Relaxed structures from a DFT study of these cases:
- MoCl5 adsorbed on a full inhibitor layer of butyl(dimethylamino)dimethylsilane (bound by SiMe2(nBu)(NMe2) → SiC8H20N* + ½ H2; 2.0 per nm²) on bare Mo(110)
- the reaction MoCl5 → MoCl4* + Cl* at a full inhibitor layer of butyl(dimethylamino)dimethylsilane (bound by SiMe2(nBu)(NMe2) → SiC8H20N* + ½ H2; 2.0 per nm²) on bare Mo(110)
- MoCl5 adsorbed on a full inhibitor layer of butyl(dimethylamino)dimethylsilane (bound by SiMe2(nBu)(NMe2) → SiC8H20N* + ½ H2; 2.0 per nm²), less one molecule per cell, on bare Mo(110)
- the reaction MoCl5 → MoCl4* + Cl* at a full inhibitor layer of butyl(dimethylamino)dimethylsilane (bound by SiMe2(nBu)(NMe2) → SiC8H20N* + ½ H2; 2.0 per nm²), less one molecule per cell, on bare Mo(110)

They can include metastable forms and reference structures, such as a clean host or a free molecule. Learned potentials proposed many of the starting structures, and made any amorphous part.

A slab (C24Cl5H60Mo89N3Si3, net moment 2 μB), relaxed in r2SCAN+rVV10 with the first 44 atoms held:
184
Lattice="12.9631 0 0 -6.1003 11.8623 0 0 0 27.5" pbc="T T F"
Mo 6.482 0 6
Mo 9.15 0.539 6
Mo 11.819 1.078 6
Mo 1.525 1.618 6
Mo 4.194 2.157 6
Mo 6.863 2.696 6
Mo 9.532 3.235 6
Mo -0.762 3.774 6
Mo 1.906 4.314 6
Mo 4.575 4.853 6
Mo 7.244 5.392 6
Mo -3.05 5.931 6
Mo -0.381 6.47 6
Mo 2.288 7.01 6
Mo 4.957 7.549 6
Mo 7.625 8.088 6
Mo -2.669 8.627 6
Mo 0 9.166 6
Mo 2.669 9.706 6
Mo 5.338 10.245 6
Mo -4.957 10.784 6
Mo -2.288 11.323 6
Mo 0 0 8.223
Mo 2.669 0.539 8.223
Mo 5.338 1.078 8.223
Mo 8.007 1.618 8.223
Mo 10.676 2.157 8.223
Mo 0.381 2.696 8.223
Mo 3.05 3.235 8.223
Mo 5.719 3.774 8.223
Mo 8.388 4.314 8.223
Mo -1.906 4.853 8.223
Mo 0.763 5.392 8.223
Mo 3.431 5.931 8.223
Mo 6.1 6.47 8.223
Mo 8.769 7.01 8.223
Mo -1.525 7.549 8.223
Mo 1.144 8.088 8.223
Mo 3.813 8.627 8.223
Mo 6.482 9.166 8.223
Mo -3.813 9.706 8.223
Mo -1.144 10.245 8.223
Mo 1.525 10.784 8.223
Mo 4.194 11.323 8.223
Mo 6.485 0.011 10.447
Mo 9.545 3.227 10.432
Mo 2.288 6.997 10.448
Mo 4.939 7.569 10.433
Mo -4.967 10.766 10.447
Mo -2.294 11.329 10.444
Mo 9.169 0.548 10.468
Mo 11.836 1.081 10.463
Mo 1.522 1.618 10.467
Mo 4.224 2.174 10.472
Mo 6.879 2.711 10.485
Mo -0.784 3.771 10.467
Mo 1.897 4.308 10.459
Mo 4.58 4.854 10.481
Mo 7.227 5.378 10.462
Mo -3.042 5.926 10.473
Mo -0.36 6.462 10.467
Mo 7.616 8.089 10.464
Mo -2.671 8.615 10.462
Mo -0.006 9.15 10.472
Mo 2.643 9.696 10.47
Mo 5.349 10.249 10.455
Mo 2.67 0.527 12.542
Mo 3.822 8.603 12.535
Mo -1.144 10.295 12.536
Mo 0.002 0.033 12.648
Mo 5.346 1.067 12.579
Mo 8.031 1.612 12.574
Mo 0.415 2.673 12.61
Mo 3.067 3.284 12.609
Mo 8.34 4.347 12.605
Mo -1.927 4.869 12.592
Mo 0.741 5.413 12.582
Mo 3.414 5.951 12.579
Mo 6.103 6.423 12.608
Mo 8.781 7.034 12.574
Mo 6.502 9.16 12.621
Mo -3.816 9.664 12.613
Mo 1.538 10.789 12.594
Mo 4.246 11.307 12.565
Mo 10.662 2.151 12.697
Mo -1.557 7.61 12.672
Mo 1.093 8.087 12.744
Mo 5.731 3.775 12.844
C 6.913 5.053 14.416
C -1.886 9.171 14.394
H 3.083 2.308 14.494
H -1.531 10.249 14.528
C 0.473 1.152 14.565
H 8.012 4.882 14.64
H 6.812 6.183 14.562
H 0.577 2.276 14.693
H 4.916 0.915 14.823
H -2.918 9.227 14.815
H 6.628 9.838 14.75
H 0.778 10.671 14.811
H 4.341 10.897 14.81
H 2.461 10.008 14.86
H 3.149 4.079 14.976
H 1.387 0.792 15.067
N 10.684 2.048 15.086
N 4.993 3.024 15.054
N 0.946 8.559 15.079
H 9.016 0.735 15.215
C 3.538 3.079 15.184
H 10.298 4.127 15.154
H 8.637 2.468 15.284
C 1.452 9.929 15.287
H 6.492 1.555 15.394
H -0.957 3.692 15.358
H -0.873 5.974 15.442
C 5.414 1.676 15.469
H 4.399 6.309 15.476
H 5.361 8.877 15.547
C 9.348 1.698 15.61
C 10.988 3.402 15.611
H 1.595 6.617 15.633
H 2.866 7.843 15.563
Si 11.949 0.861 15.667
Si -0.773 8.433 15.715
C 5.966 9.786 15.651
C 5.053 11.011 15.656
Si 5.891 4.388 15.834
C 1.831 7.655 15.858
H 8.25 8.221 15.888
H 3.186 2.773 16.176
H -2.314 6.63 16.227
C -1.221 6.7 16.179
C 4.684 5.704 16.344
H 1.516 10.201 16.348
H 5.076 1.454 16.49
H 4.407 10.97 16.546
H 9.342 1.669 16.709
H 10.866 3.449 16.7
H 3.785 5.294 16.802
H 6.912 7.475 16.751
C 7.63 8.296 16.789
C 6.904 9.632 16.84
Cl 1.12 4.357 16.938
H 1.73 7.816 16.94
H -5.331 10.451 16.85
H 8.643 4.942 16.951
H -0.608 10.552 17
H 7.303 2.771 17.088
H 5.14 6.364 17.086
H -0.806 6.443 17.158
C 6.861 3.748 17.299
C -0.834 9.508 17.254
H -2.976 9.793 17.279
C 12.295 1.235 17.462
H -0.246 2.226 17.615
H 8.269 8.145 17.659
C 7.961 4.702 17.78
H 6.333 9.715 17.772
H 0.061 0.527 17.864
H -0.049 9.179 17.95
C -2.186 9.468 17.969
H 11.391 1.147 18.073
H 6.134 3.577 18.105
H 7.521 5.656 18.089
H -2.426 8.435 18.25
H -2.336 5.202 18.529
Cl 2.942 2.204 18.58
H 9.173 3.157 18.659
C 8.777 4.141 18.941
H -1.931 11.37 18.939
Mo 1.83 4.296 19.122
C -2.227 10.351 19.212
H -4.348 10.78 19.167
C 9.92 5.058 19.351
Cl 0.749 6.386 19.465
H 9.55 6.045 19.641
H 8.108 3.962 19.79
Cl 3.823 5.144 19.789
H -1.481 9.989 19.927
C -3.602 10.385 19.862
H 10.484 4.656 20.193
H -3.92 9.385 20.17
Cl 0.531 3.247 20.626
H -3.61 11.028 20.743

A slab (C24Cl5H60Mo89N3Si3, net moment 2 μB), relaxed in r2SCAN+rVV10 with the first 44 atoms held:
184
Lattice="12.9631 0 0 -6.1003 11.8623 0 0 0 27.5" pbc="T T F"
Mo 6.482 0 6
Mo 9.15 0.539 6
Mo 11.819 1.078 6
Mo 1.525 1.618 6
Mo 4.194 2.157 6
Mo 6.863 2.696 6
Mo 9.532 3.235 6
Mo -0.762 3.774 6
Mo 1.906 4.314 6
Mo 4.575 4.853 6
Mo 7.244 5.392 6
Mo -3.05 5.931 6
Mo -0.381 6.47 6
Mo 2.288 7.01 6
Mo 4.957 7.549 6
Mo 7.625 8.088 6
Mo -2.669 8.627 6
Mo 0 9.166 6
Mo 2.669 9.706 6
Mo 5.338 10.245 6
Mo -4.957 10.784 6
Mo -2.288 11.323 6
Mo 0 0 8.223
Mo 2.669 0.539 8.223
Mo 5.338 1.078 8.223
Mo 8.007 1.618 8.223
Mo 10.676 2.157 8.223
Mo 0.381 2.696 8.223
Mo 3.05 3.235 8.223
Mo 5.719 3.774 8.223
Mo 8.388 4.314 8.223
Mo -1.906 4.853 8.223
Mo 0.763 5.392 8.223
Mo 3.431 5.931 8.223
Mo 6.1 6.47 8.223
Mo 8.769 7.01 8.223
Mo -1.525 7.549 8.223
Mo 1.144 8.088 8.223
Mo 3.813 8.627 8.223
Mo 6.482 9.166 8.223
Mo -3.813 9.706 8.223
Mo -1.144 10.245 8.223
Mo 1.525 10.784 8.223
Mo 4.194 11.323 8.223
Mo 9.546 3.225 10.43
Mo 2.289 7 10.448
Mo 4.939 7.569 10.43
Mo -4.965 10.768 10.447
Mo -2.294 11.33 10.448
Mo 6.485 0.012 10.45
Mo 9.17 0.549 10.47
Mo 11.836 1.08 10.466
Mo 1.522 1.619 10.469
Mo 4.222 2.175 10.476
Mo 6.878 2.711 10.486
Mo -0.787 3.77 10.466
Mo 1.896 4.309 10.461
Mo 4.58 4.856 10.481
Mo 7.227 5.376 10.459
Mo -3.044 5.924 10.469
Mo -0.359 6.464 10.463
Mo 7.617 8.09 10.463
Mo -2.671 8.615 10.461
Mo -0.008 9.153 10.47
Mo 2.643 9.696 10.469
Mo 5.346 10.247 10.455
Mo 3.819 8.608 12.545
Mo -1.139 10.298 12.542
Mo -0.001 0.023 12.644
Mo 2.668 0.532 12.553
Mo 5.342 1.07 12.583
Mo 8.033 1.611 12.577
Mo 0.415 2.669 12.608
Mo 3.069 3.288 12.61
Mo 8.346 4.34 12.605
Mo -1.927 4.861 12.583
Mo 0.744 5.412 12.573
Mo 3.417 5.956 12.579
Mo 6.104 6.425 12.607
Mo 8.777 7.028 12.568
Mo 6.504 9.155 12.614
Mo -3.81 9.664 12.615
Mo 1.535 10.789 12.593
Mo 4.238 11.299 12.566
Mo 10.668 2.137 12.709
Mo -1.56 7.608 12.655
Mo 1.097 8.098 12.747
Mo 5.734 3.782 12.848
C 6.94 5.075 14.406
C -1.904 9.16 14.376
C 0.512 1.143 14.546
H 3.073 2.38 14.532
H 6.846 6.207 14.55
H 8.039 4.896 14.632
H -1.485 10.208 14.553
H 0.593 2.269 14.68
H -2.93 9.261 14.802
H 6.645 9.728 14.757
H 4.896 0.963 14.863
H 0.745 10.622 14.901
H 4.438 10.791 14.903
H 1.441 0.794 15.031
H 3.167 4.149 15.01
H 2.412 9.961 15.039
N 10.712 1.978 15.109
N 5.001 3.076 15.057
N 0.894 8.5 15.097
H 9.084 0.614 15.23
C 3.549 3.146 15.211
H 10.274 4.042 15.204
H -0.859 5.85 15.234
H 8.652 2.334 15.286
H 6.485 1.593 15.403
H -0.972 3.65 15.405
C 1.38 9.862 15.396
C 5.41 1.73 15.488
H 4.351 6.283 15.479
C 9.383 1.587 15.622
H 1.559 6.543 15.572
H 2.81 7.791 15.603
Si 12.011 0.822 15.677
C 10.98 3.332 15.653
Si -0.841 8.308 15.672
C 6.109 9.757 15.737
C 5.158 10.952 15.73
Si 5.923 4.425 15.833
H 8.348 8.202 15.794
H 5.533 8.826 15.801
C 1.77 7.571 15.855
H -2.35 6.44 15.98
C -1.258 6.532 15.987
H 3.214 2.85 16.212
C 4.744 5.756 16.354
H 5.085 1.536 16.518
H 1.369 10.076 16.472
H -5.057 10.58 16.592
H 4.543 10.928 16.642
H 9.368 1.564 16.722
H 10.858 3.36 16.743
C 7.965 8.435 16.795
C 7.209 9.756 16.79
H -2.187 10.924 16.76
H 3.917 5.359 16.943
H 1.634 7.678 16.941
H -0.466 11.209 16.914
H 7.398 2.833 17.034
Cl 1.146 4.393 17.041
H 8.594 5.105 17.026
H -0.887 6.238 16.972
H 5.263 6.487 16.98
H 7.306 7.615 17.085
C 6.897 3.771 17.285
C -1.042 9.17 17.327
C -1.306 10.675 17.371
C -0.563 1.235 17.457
H -4.159 8.449 17.493
H -0.134 2.227 17.583
C 7.93 4.761 17.832
H -1.872 8.635 17.806
H 6.78 9.945 17.78
H 0.165 0.523 17.853
H -0.178 8.919 17.957
H 11.51 1.162 18.09
H 6.165 3.52 18.065
H 7.425 5.656 18.209
H 9.254 3.249 18.595
H -2.435 5.425 18.622
H 4.626 0.442 18.769
Cl 3.395 2.802 18.763
H -3.681 11.138 18.771
C -1.52 11.213 18.787
C 8.784 4.175 18.952
Mo 1.864 4.629 19.21
C 9.856 5.141 19.435
C -2.85 10.795 19.397
H -0.695 10.874 19.423
Cl 0.389 6.478 19.454
H -2.929 9.711 19.508
H 8.132 3.881 19.781
Cl 3.629 5.926 19.801
H 9.409 6.058 19.829
H 10.473 4.709 20.223
H -2.984 11.238 20.384
Cl 0.802 3.413 20.772

A slab (C24H60Mo88N3Si3), relaxed in r2SCAN+rVV10 with the first 44 atoms held:
178
Lattice="12.9631 0 0 -6.1003 11.8623 0 0 0 27.5" pbc="T T F"
Mo 6.482 0 6
Mo 9.15 0.539 6
Mo 11.819 1.078 6
Mo 1.525 1.618 6
Mo 4.194 2.157 6
Mo 6.863 2.696 6
Mo 9.532 3.235 6
Mo -0.762 3.774 6
Mo 1.906 4.314 6
Mo 4.575 4.853 6
Mo 7.244 5.392 6
Mo -3.05 5.931 6
Mo -0.381 6.47 6
Mo 2.288 7.01 6
Mo 4.957 7.549 6
Mo 7.625 8.088 6
Mo -2.669 8.627 6
Mo 0 9.166 6
Mo 2.669 9.706 6
Mo 5.338 10.245 6
Mo -4.957 10.784 6
Mo -2.288 11.323 6
Mo 0 0 8.223
Mo 2.669 0.539 8.223
Mo 5.338 1.078 8.223
Mo 8.007 1.618 8.223
Mo 10.676 2.157 8.223
Mo 0.381 2.696 8.223
Mo 3.05 3.235 8.223
Mo 5.719 3.774 8.223
Mo 8.388 4.314 8.223
Mo -1.906 4.853 8.223
Mo 0.763 5.392 8.223
Mo 3.431 5.931 8.223
Mo 6.1 6.47 8.223
Mo 8.769 7.01 8.223
Mo -1.525 7.549 8.223
Mo 1.144 8.088 8.223
Mo 3.813 8.627 8.223
Mo 6.482 9.166 8.223
Mo -3.813 9.706 8.223
Mo -1.144 10.245 8.223
Mo 1.525 10.784 8.223
Mo 4.194 11.323 8.223
Mo 9.542 3.223 10.437
Mo 4.943 7.568 10.429
Mo 6.476 0.008 10.451
Mo 9.165 0.553 10.464
Mo 11.83 1.076 10.464
Mo 1.522 1.611 10.46
Mo 4.215 2.176 10.474
Mo 6.874 2.714 10.487
Mo -0.784 3.771 10.462
Mo 1.901 4.307 10.459
Mo 4.584 4.862 10.482
Mo 7.231 5.377 10.464
Mo -3.039 5.924 10.469
Mo -0.357 6.46 10.465
Mo 2.288 7.009 10.455
Mo 7.617 8.087 10.458
Mo -2.668 8.62 10.461
Mo -0.01 9.156 10.466
Mo 2.646 9.699 10.456
Mo 5.343 10.247 10.454
Mo -4.965 10.767 10.454
Mo -2.289 11.328 10.45
Mo 12.943 0.017 12.649
Mo 2.665 0.529 12.56
Mo 5.342 1.067 12.578
Mo 8.019 1.599 12.581
Mo 0.421 2.668 12.588
Mo 3.071 3.284 12.589
Mo 8.346 4.345 12.608
Mo -1.927 4.871 12.59
Mo 0.74 5.388 12.578
Mo 3.434 5.947 12.562
Mo 6.113 6.434 12.62
Mo 8.788 7.04 12.575
Mo 3.824 8.627 12.56
Mo 6.498 9.157 12.609
Mo -3.829 9.679 12.595
Mo -1.111 10.275 12.587
Mo 1.524 10.778 12.576
Mo 4.207 11.305 12.571
Mo 10.662 2.141 12.699
Mo -1.556 7.601 12.659
Mo 1.146 8.105 12.724
Mo 5.726 3.785 12.86
C 6.938 5.079 14.431
C -1.767 9.057 14.447
C 0.55 1.144 14.527
H -1.493 10.163 14.546
H 0.691 2.274 14.615
H 8.044 4.907 14.629
H 6.842 6.215 14.562
H 3.028 2.465 14.685
H 4.836 1.004 14.925
H -2.796 9.046 14.864
H 1.475 0.769 15.004
H 6.501 9.748 15.013
N 10.793 2.133 15.127
H 10.408 4.206 15.127
H 0.56 5.845 15.105
H 2.295 6.241 15.13
N 4.973 3.099 15.181
H 3.165 4.201 15.163
N 1.031 7.918 15.154
H 4.397 10.964 15.152
H 9.126 0.828 15.321
H 8.751 2.557 15.345
H -0.844 3.786 15.315
H 3.081 8.397 15.287
H 6.45 1.589 15.399
C 3.528 3.195 15.368
C 1.317 6.519 15.529
H 2.006 9.784 15.46
C 5.383 1.739 15.551
C 11.106 3.499 15.6
Si 12.067 0.955 15.691
C 9.467 1.799 15.684
H 4.43 6.376 15.711
C 2.132 8.734 15.722
Si -0.624 8.416 15.762
Si 5.959 4.432 15.862
H -1.625 6.152 15.944
C 5.146 11.14 15.944
C 6.041 9.903 16.007
H 8.256 8.269 16.15
H 5.42 9.016 16.183
H 3.21 2.895 16.379
C 4.845 5.775 16.525
H 5.121 1.51 16.594
H 1.333 6.381 16.621
C -1.43 6.972 16.637
H 0.274 10.579 16.602
H -2.151 10.942 16.6
H 10.992 3.582 16.69
H -5.051 10.688 16.74
H 9.484 1.8 16.785
H 2.191 8.625 16.814
H 4.571 11.222 16.878
H 8.798 4.819 17.004
H -2.399 7.303 17.022
C -0.369 9.798 17.026
C 7.172 9.929 17.026
H 7.355 2.76 17.08
H 4.029 5.39 17.141
H 5.442 6.446 17.149
C 7.848 8.569 17.121
C 6.944 3.745 17.311
C -0.375 1.536 17.411
H 0.161 2.488 17.381
H 7.125 7.806 17.419
H -0.845 6.596 17.479
C -1.693 10.434 17.46
C 8.071 4.652 17.809
H -2.411 9.662 17.759
H 0.296 0.798 17.857
H -4.305 8.56 17.854
H 0.162 9.409 17.906
H 2.92 0.864 17.992
H 6.786 10.225 18.01
H 11.737 1.65 18.09
H 6.223 3.576 18.125
H 7.681 5.644 18.064
H 5.344 0.286 18.365
C -1.553 11.433 18.604
H -2.256 5.041 18.71
H 9.159 3.074 18.781
C 3.246 0.312 18.879
C 8.793 4.079 19.026
H -3.656 11.476 19.135
C 9.952 4.947 19.493
H -1.221 10.907 19.505
H 3.344 1.025 19.7
H 9.612 5.957 19.739
H 8.07 3.946 19.838
H 10.436 4.532 20.379

A slab (C24Cl5H60Mo89N3Si3), relaxed in r2SCAN+rVV10 with the first 44 atoms held:
184
Lattice="12.9631 0 0 -6.1003 11.8623 0 0 0 27.5" pbc="T T F"
Mo 6.482 0 6
Mo 9.15 0.539 6
Mo 11.819 1.078 6
Mo 1.525 1.618 6
Mo 4.194 2.157 6
Mo 6.863 2.696 6
Mo 9.532 3.235 6
Mo -0.762 3.774 6
Mo 1.906 4.314 6
Mo 4.575 4.853 6
Mo 7.244 5.392 6
Mo -3.05 5.931 6
Mo -0.381 6.47 6
Mo 2.288 7.01 6
Mo 4.957 7.549 6
Mo 7.625 8.088 6
Mo -2.669 8.627 6
Mo 0 9.166 6
Mo 2.669 9.706 6
Mo 5.338 10.245 6
Mo -4.957 10.784 6
Mo -2.288 11.323 6
Mo 0 0 8.223
Mo 2.669 0.539 8.223
Mo 5.338 1.078 8.223
Mo 8.007 1.618 8.223
Mo 10.676 2.157 8.223
Mo 0.381 2.696 8.223
Mo 3.05 3.235 8.223
Mo 5.719 3.774 8.223
Mo 8.388 4.314 8.223
Mo -1.906 4.853 8.223
Mo 0.763 5.392 8.223
Mo 3.431 5.931 8.223
Mo 6.1 6.47 8.223
Mo 8.769 7.01 8.223
Mo -1.525 7.549 8.223
Mo 1.144 8.088 8.223
Mo 3.813 8.627 8.223
Mo 6.482 9.166 8.223
Mo -3.813 9.706 8.223
Mo -1.144 10.245 8.223
Mo 1.525 10.784 8.223
Mo 4.194 11.323 8.223
Mo 11.802 1.058 10.45
Mo 4.204 2.154 10.446
Mo 9.528 3.21 10.439
Mo 4.601 4.845 10.449
Mo 7.254 5.382 10.448
Mo 4.94 7.542 10.447
Mo -2.67 8.642 10.428
Mo -0.017 9.197 10.43
Mo 2.658 9.738 10.432
Mo -4.968 10.789 10.424
Mo 6.487 0.027 10.451
Mo 9.141 0.552 10.465
Mo 1.516 1.619 10.47
Mo 6.854 2.675 10.481
Mo -0.762 3.778 10.503
Mo 1.929 4.326 10.49
Mo -3.037 5.932 10.466
Mo -0.373 6.491 10.498
Mo 2.285 6.996 10.462
Mo 7.613 8.078 10.471
Mo 5.339 10.246 10.453
Mo -2.285 11.348 10.47
Mo 2.632 0.538 12.525
Mo 6.579 9.186 12.547
Mo 7.986 1.577 12.608
Mo 0.287 2.582 12.612
Mo 3.031 3.29 12.625
Mo 5.638 3.712 12.565
Mo 8.318 4.355 12.579
Mo -1.986 4.796 12.565
Mo 8.786 7.043 12.58
Mo 1.131 8.168 12.569
Mo 3.862 8.569 12.572
Mo -3.767 9.665 12.626
Mo -1.153 10.269 12.56
Mo 1.604 10.789 12.635
Mo 4.28 11.25 12.627
Mo 0.019 0.001 12.656
Mo 10.702 2.16 12.73
Mo 3.49 5.889 12.656
Mo 6.208 6.431 12.746
Mo -1.531 7.564 12.656
Mo 5.301 1.026 12.754
Mo 0.864 5.454 12.867
C -2.143 9.508 14.443
C 7.786 5.989 14.458
Mo 2.156 6.978 14.532
C 5.572 11.148 14.523
Cl 1.338 3.569 14.594
H 8.195 4.93 14.589
Cl -1.053 5.951 14.564
H 8.751 6.609 14.565
Cl 4.586 7.274 14.639
H -3.256 9.302 14.57
H 6.695 11.296 14.63
H 8.382 2.767 14.718
H 8.459 0.957 14.772
H -1.711 8.567 14.839
Cl 1.586 9.47 14.838
H 5.464 10.116 14.897
H 2.761 1.322 15.04
N 10.299 1.949 15.087
H 4.042 2.532 15.096
N 4.726 0.544 15.196
C 8.84 1.894 15.22
H 5.779 4.148 15.211
H 6.335 1.87 15.426
H 10.22 4.026 15.406
C 3.718 1.575 15.505
H 7.347 8.733 15.601
H 6.734 0.163 15.707
H -1.156 3.311 15.714
Si 11.048 0.448 15.828
C 10.737 3.159 15.819
Si -1.931 10.772 15.817
C 5.982 0.933 15.86
H 4.239 4.496 16.019
C 5.318 4.357 16.188
H -4.223 11.723 16.203
H 0.273 1.536 16.348
H 8.504 1.913 16.265
Si 7.32 6.351 16.277
H -4.133 10.008 16.349
H 2.719 11.367 16.424
C 7.065 8.191 16.511
H 3.557 1.688 16.584
C -3.623 10.927 16.647
H -2.5 6.886 16.747
H 6.02 8.418 16.721
H 5.442 3.464 16.819
N 5.908 5.514 16.789
Cl 1.681 6.361 16.773
H 0.246 10 16.835
C -0.501 1.009 16.911
H 5.84 1.086 16.94
H 10.484 3.081 16.885
H 4.109 9.451 16.979
C 3.651 11.56 16.962
H 9.02 4.792 17.131
C -0.78 10.162 17.151
H -0.048 0.114 17.343
H 7.662 8.578 17.339
C 8.704 5.798 17.432
H -1.17 9.195 17.481
H 9.513 0.471 17.708
H -0.82 1.65 17.736
C -3.034 6.678 17.682
C 4.045 10.277 17.698
H -0.779 10.825 18.02
H 4.293 5.833 18.091
C 5.386 5.758 18.12
H -3.359 7.653 18.069
H -1.602 5.167 18.228
H 5.04 10.373 18.152
C -3.679 11.014 18.179
H 2.22 1.286 18.34
H 2.043 9.822 18.319
H 8.194 5.647 18.396
H -0.35 7.331 18.376
H 3.872 0.717 18.493
H 5.774 6.694 18.528
H -4.707 10.803 18.507
H -3.067 10.219 18.621
C -2.07 6.046 18.688
C 2.836 0.491 18.775
H 5.65 4.947 18.819
H 3.35 7.778 18.822
C 3.032 9.913 18.781
C -0.992 6.993 19.191
H -2.658 5.673 19.535
C 3.37 8.623 19.511
H 2.965 10.745 19.492
H -1.438 7.872 19.667
H -0.347 6.507 19.925
H 4.364 8.674 19.963
C 2.71 0.518 20.292
H 2.651 8.416 20.306
H 1.677 0.337 20.6
H 3.019 1.482 20.702
H -2.769 11.606 20.75

A slab (C16Cl5H40Mo89N2Si2, net moment 0.5 μB), relaxed in r2SCAN+rVV10 with the first 44 atoms held:
154
Lattice="12.9631 0 0 -6.1003 11.8623 0 0 0 27.5" pbc="T T F"
Mo 6.482 0 6
Mo 9.15 0.539 6
Mo 11.819 1.078 6
Mo 1.525 1.618 6
Mo 4.194 2.157 6
Mo 6.863 2.696 6
Mo 9.532 3.235 6
Mo -0.762 3.774 6
Mo 1.906 4.314 6
Mo 4.575 4.853 6
Mo 7.244 5.392 6
Mo -3.05 5.931 6
Mo -0.381 6.47 6
Mo 2.288 7.01 6
Mo 4.957 7.549 6
Mo 7.625 8.088 6
Mo -2.669 8.627 6
Mo 0 9.166 6
Mo 2.669 9.706 6
Mo 5.338 10.245 6
Mo -4.957 10.784 6
Mo -2.288 11.323 6
Mo 0 0 8.223
Mo 2.669 0.539 8.223
Mo 5.338 1.078 8.223
Mo 8.007 1.618 8.223
Mo 10.676 2.157 8.223
Mo 0.381 2.696 8.223
Mo 3.05 3.235 8.223
Mo 5.719 3.774 8.223
Mo 8.388 4.314 8.223
Mo -1.906 4.853 8.223
Mo 0.763 5.392 8.223
Mo 3.431 5.931 8.223
Mo 6.1 6.47 8.223
Mo 8.769 7.01 8.223
Mo -1.525 7.549 8.223
Mo 1.144 8.088 8.223
Mo 3.813 8.627 8.223
Mo 6.482 9.166 8.223
Mo -3.813 9.706 8.223
Mo -1.144 10.245 8.223
Mo 1.525 10.784 8.223
Mo 4.194 11.323 8.223
Mo 6.48 0.002 10.437
Mo 4.194 2.16 10.432
Mo 1.901 4.319 10.449
Mo 4.56 4.839 10.442
Mo 7.264 5.387 10.445
Mo -0.35 6.475 10.447
Mo 9.169 0.552 10.465
Mo 11.83 1.082 10.484
Mo 1.515 1.619 10.465
Mo 6.865 2.695 10.452
Mo 9.535 3.23 10.459
Mo -0.783 3.773 10.468
Mo -3.03 5.928 10.457
Mo 2.298 7.025 10.475
Mo 4.947 7.574 10.456
Mo 7.62 8.085 10.481
Mo -2.682 8.62 10.481
Mo -0.006 9.16 10.462
Mo 2.654 9.706 10.463
Mo 5.34 10.26 10.458
Mo -4.97 10.767 10.473
Mo -2.296 11.322 10.454
Mo 2.717 0.579 12.573
Mo 5.332 1.095 12.577
Mo 7.992 1.58 12.577
Mo 0.461 2.684 12.613
Mo 3.084 3.274 12.593
Mo 5.666 3.71 12.623
Mo 8.354 4.318 12.558
Mo -1.885 4.871 12.572
Mo 0.782 5.398 12.569
Mo 3.379 5.893 12.617
Mo 6.095 6.417 12.586
Mo -1.54 7.572 12.576
Mo 3.844 8.651 12.621
Mo -1.122 10.274 12.613
Mo 1.507 10.78 12.559
Mo 4.218 11.31 12.607
Mo -0.023 0.079 12.665
Mo 10.613 2.179 12.675
Mo 8.774 6.952 12.724
Mo 6.506 9.13 12.686
Mo -3.767 9.744 12.662
Mo 1.114 8.152 12.756
C -1.87 9.186 14.378
H -1.862 8.056 14.516
C 0.349 1.269 14.581
Cl 4.326 7.141 14.622
H 0.66 2.354 14.69
Cl 6.67 4.778 14.682
H 10.57 4.575 14.831
Mo 6.91 7.411 14.761
H -2.844 9.432 14.843
H 5.011 10.865 14.794
Cl 7.562 9.808 14.878
N 10.668 2.467 15.037
H 1.206 0.78 15.075
H 8.771 1.501 15.205
H -0.748 3.931 15.163
Cl 9.176 6.802 15.224
H 4.235 0.22 15.337
N 0.785 8.326 15.295
H 0.627 11.56 15.264
H 8.747 3.262 15.404
C -1.807 3.816 15.389
H 1.351 6.294 15.449
H -0.399 6.558 15.388
H 5.889 2.036 15.529
C 9.31 2.354 15.625
H 2.339 9.749 15.584
H 3.651 11.67 15.566
Si 11.795 1.189 15.674
H 3.475 2.634 15.687
Si -0.597 9.432 15.727
C 4.716 11.448 15.694
C 0.539 6.947 15.789
H 2.742 8.098 16.073
C 1.953 8.843 16.052
C -0.026 11.187 16.064
C 4.884 0.28 16.227
C 5.303 1.734 16.411
H -1.98 4.042 16.45
C 4.118 2.673 16.575
H 4.636 9.499 16.624
H 9.355 2.238 16.718
H 4.441 3.709 16.701
H 0.502 6.916 16.885
C 4.88 10.526 16.912
H 0.569 11.188 16.986
Cl 6.42 7.238 17.134
H 1.686 9.057 17.097
H -1.839 11.833 17.076
H -1.85 7.854 17.229
H 5.927 10.477 17.229
H 5.978 1.817 17.271
C -1.366 8.827 17.327
C -0.668 1.698 17.411
H 3.512 2.397 17.442
H 0.057 2.516 17.379
H -2.144 9.535 17.624
H 2.964 11.003 17.758
H -0.187 0.857 17.916
H 11.457 2.015 18.036
H -0.646 8.776 18.149
C 4.005 10.923 18.095
H 10.382 0.058 18.451
H 3.808 8.923 18.906
C 4.109 9.92 19.236
H 5.139 9.84 19.589
H 3.483 10.207 20.083
